Relaxed structures from a DFT study of the reaction O-SiMe3* + N2O → O-SiMe2(OMe)* + N2 (oxidant's insertion; following O-H* + SiMe3(NMe2) → O-SiMe3* + HNMe2; the grafted Si is bonded to one O of the surface) on α-cristobalite SiO2(101) with 4.9 single silanols per nm²

They can include metastable forms and reference structures, such as a clean host or a free molecule. Learned potentials proposed many of the starting structures, and made any amorphous part.

A slab (C3H24O65Si33), relaxed in r2SCAN+rVV10 with the first 40 atoms held:
125
Lattice="12.8567 0 0 -2.0524 12.6918 0 0 0 27.5" pbc="T T F"
H 7.08 2.814 6
H 3.353 5.987 6
H -0.375 9.16 6
H 8.755 12.333 6
H 1.73 0.184 6.474
H 10.859 3.357 6.474
H 7.132 6.53 6.474
H 3.405 9.703 6.474
O 5.86 1.102 7.332
O 2.133 4.275 7.332
O 11.262 7.448 7.332
O 7.535 10.621 7.332
Si 6.589 2.542 7.355
Si 2.862 5.715 7.355
Si -0.866 8.888 7.355
Si 8.264 12.061 7.355
Si 2.254 0.294 7.843
O 9.266 0.518 7.774
Si 11.383 3.467 7.843
O 5.539 3.691 7.774
Si 7.656 6.64 7.843
O 1.812 6.864 7.774
Si 3.929 9.813 7.843
O 10.942 10.037 7.774
O 0 2.816 7.898
O 9.129 5.989 7.898
O 5.402 9.162 7.898
O 1.675 12.335 7.898
Si 5.232 0.017 8.345
O 2.383 1.84 8.29
Si 1.505 3.19 8.345
O 11.512 5.013 8.29
Si 10.634 6.363 8.345
O 7.785 8.186 8.29
Si 6.907 9.536 8.345
O 4.058 11.358 8.29
O 7.806 2.577 8.414
O 4.078 5.75 8.414
O 0.351 8.923 8.414
O 9.48 12.096 8.414
Si 10.774 11.237 8.846
Si 9.109 1.72 8.851
O 10.408 2.678 8.863
Si 5.378 4.891 8.853
O 6.679 5.848 8.863
Si 1.648 8.064 8.853
O 2.952 9.019 8.865
O -0.774 12.186 8.867
O 5.256 0.649 9.829
O 1.548 3.824 9.828
O 10.68 7.013 9.818
O 6.902 10.162 9.837
O 5.196 4.306 10.347
O 1.444 7.49 10.35
O 10.511 10.659 10.329
O 8.953 1.148 10.353
O 0.164 2.106 11.239
O 9.233 5.325 11.199
Si 4.631 0.393 11.29
Si 0.909 3.543 11.277
Si 10.017 6.74 11.256
O 5.513 8.523 11.341
Si 6.301 9.938 11.318
O 1.825 11.651 11.277
O 3.594 1.58 11.645
O -0.136 4.723 11.631
O 8.994 7.931 11.612
O 5.313 11.149 11.711
Si 11.082 10.812 11.832
Si 9.461 1.367 11.877
Si 5.701 4.511 11.873
Si 1.949 7.658 11.879
O -0.302 10.159 11.893
O 10.929 0.741 12.121
O 7.179 3.898 12.093
O 3.421 7.033 12.064
O 9.587 2.936 12.245
Si 8.719 4.292 12.342
O 5.811 6.073 12.253
O 2.059 9.214 12.307
Si 1.198 10.578 12.312
O -1.618 12.363 12.255
O 5.806 0.451 12.396
Si 12.486 1.067 12.369
O 2.064 3.571 12.41
O 11.179 6.735 12.382
Si 4.948 7.433 12.403
O 7.506 9.948 12.398
O 8.412 0.621 12.842
Si 3.394 2.723 12.779
O 4.672 3.713 12.834
Si -0.364 5.869 12.752
O 0.913 6.858 12.836
Si 8.798 9.053 12.766
O 10.095 10.023 12.841
Si 5.087 12.315 12.816
O -0.126 1.73 13.841
O 8.92 4.997 13.802
O 1.203 11.252 13.771
O 5.019 8.01 13.915
H 0.795 1.737 14.136
O 3.069 2.055 14.225
H 9.818 4.952 14.157
O -0.718 5.177 14.186
H 5.87 8.318 14.245
O 8.496 8.335 14.191
H 8.686 7.392 14.252
O 4.859 11.693 14.289
H -0.325 4.316 14.363
H 3.659 1.361 14.567
H 4.075 12.034 14.752
H 3.263 9.583 15.31
Si 1.468 11.263 15.372
O 2.464 12.609 15.528
H 1.721 8.865 15.774
C 2.361 9.74 15.908
H -0.583 12.506 15.932
H -0.83 10.766 16.059
C -0.122 11.573 16.264
H 5.606 1.209 16.684
C 4.855 0.432 16.821
H 2.648 9.776 16.961
H 3.976 0.866 17.303
H 0.013 11.624 17.346
H 3.218 12.34 17.459

A slab (C3H24O65Si33), relaxed in r2SCAN+rVV10 with the first 40 atoms held:
125
Lattice="12.8567 0 0 -2.0524 12.6918 0 0 0 27.5" pbc="T T F"
H 7.08 2.814 6
H 3.353 5.987 6
H -0.375 9.16 6
H 8.755 12.333 6
H 1.73 0.184 6.474
H 10.859 3.357 6.474
H 7.132 6.53 6.474
H 3.405 9.703 6.474
O 5.86 1.102 7.332
O 2.133 4.275 7.332
O 11.262 7.448 7.332
O 7.535 10.621 7.332
Si 6.589 2.542 7.355
Si 2.862 5.715 7.355
Si -0.866 8.888 7.355
Si 8.264 12.061 7.355
Si 2.254 0.294 7.843
O 9.266 0.518 7.774
Si 11.383 3.467 7.843
O 5.539 3.691 7.774
Si 7.656 6.64 7.843
O 1.812 6.864 7.774
Si 3.929 9.813 7.843
O 10.942 10.037 7.774
O 0 2.816 7.898
O 9.129 5.989 7.898
O 5.402 9.162 7.898
O 1.675 12.335 7.898
Si 5.232 0.017 8.345
O 2.383 1.84 8.29
Si 1.505 3.19 8.345
O 11.512 5.013 8.29
Si 10.634 6.363 8.345
O 7.785 8.186 8.29
Si 6.907 9.536 8.345
O 4.058 11.358 8.29
O 7.806 2.577 8.414
O 4.078 5.75 8.414
O 0.351 8.923 8.414
O 9.48 12.096 8.414
Si 10.775 11.238 8.849
Si 9.109 1.72 8.855
O 10.408 2.678 8.863
Si 5.377 4.892 8.857
O 6.681 5.846 8.864
Si 1.65 8.064 8.853
O 2.953 9.019 8.865
O -0.774 12.187 8.866
O 5.238 0.642 9.838
O 1.524 3.843 9.814
O 10.671 7.007 9.822
O 6.94 10.172 9.824
O 10.526 10.663 10.337
O 8.949 1.154 10.359
O 5.186 4.333 10.362
O 1.453 7.489 10.351
O 0.143 2.125 11.241
O 9.223 5.319 11.212
O 5.489 8.496 11.231
Si 4.611 0.389 11.306
Si 0.881 3.569 11.26
Si 10 6.74 11.257
Si 6.274 9.916 11.265
O 1.76 11.667 11.262
O -0.171 4.745 11.61
O 8.97 7.933 11.596
O 5.26 11.12 11.605
O 3.6 1.59 11.69
Si 9.424 1.359 11.897
Si 5.67 4.529 11.898
Si 1.929 7.679 11.887
Si 11.048 10.829 11.857
O -0.341 10.177 11.991
O 7.149 3.926 12.12
O 3.408 7.082 12.117
O 10.903 0.766 12.156
O 9.527 2.925 12.285
O 5.784 6.093 12.295
O 2.03 9.237 12.299
Si 1.177 10.607 12.337
O -1.66 12.383 12.274
O 5.786 0.381 12.415
Si 12.462 1.099 12.385
O 2.059 3.632 12.357
Si 8.693 4.301 12.364
O 11.155 6.753 12.39
Si 4.949 7.472 12.37
O 7.436 9.922 12.391
Si -0.387 5.88 12.746
Si 8.748 9.05 12.75
O 8.371 0.572 12.831
Si 3.351 2.756 12.793
O 0.889 6.871 12.832
O 10.026 10.04 12.837
Si 5.072 12.233 12.774
O 4.641 3.735 12.859
O -0.126 1.778 13.844
O 8.908 5.023 13.815
O 5.131 8.189 13.828
O 1.296 11.289 13.783
H 0.808 1.837 14.107
O 2.903 2.16 14.226
H 9.806 4.968 14.168
O -0.732 5.172 14.173
H 8.69 7.39 14.245
H 6.032 8.19 14.18
O 8.419 8.312 14.164
H 4.861 10.539 14.19
O 4.921 11.501 14.212
H -0.365 4.294 14.327
H 3.346 1.417 14.695
H -1.256 11.934 15.333
Si 1.127 11.322 15.4
H -1.055 10.19 15.495
O 3.718 0.16 15.761
H 1.998 9.062 15.808
C -0.667 11.157 15.827
H 3.254 10.283 16.047
C 2.2 10.056 16.215
H -0.848 11.229 16.902
C 3.907 0.602 17.102
H 4.068 1.679 17.082
H 2.028 10.01 17.293
H 4.783 0.12 17.543
H 3.028 0.391 17.719
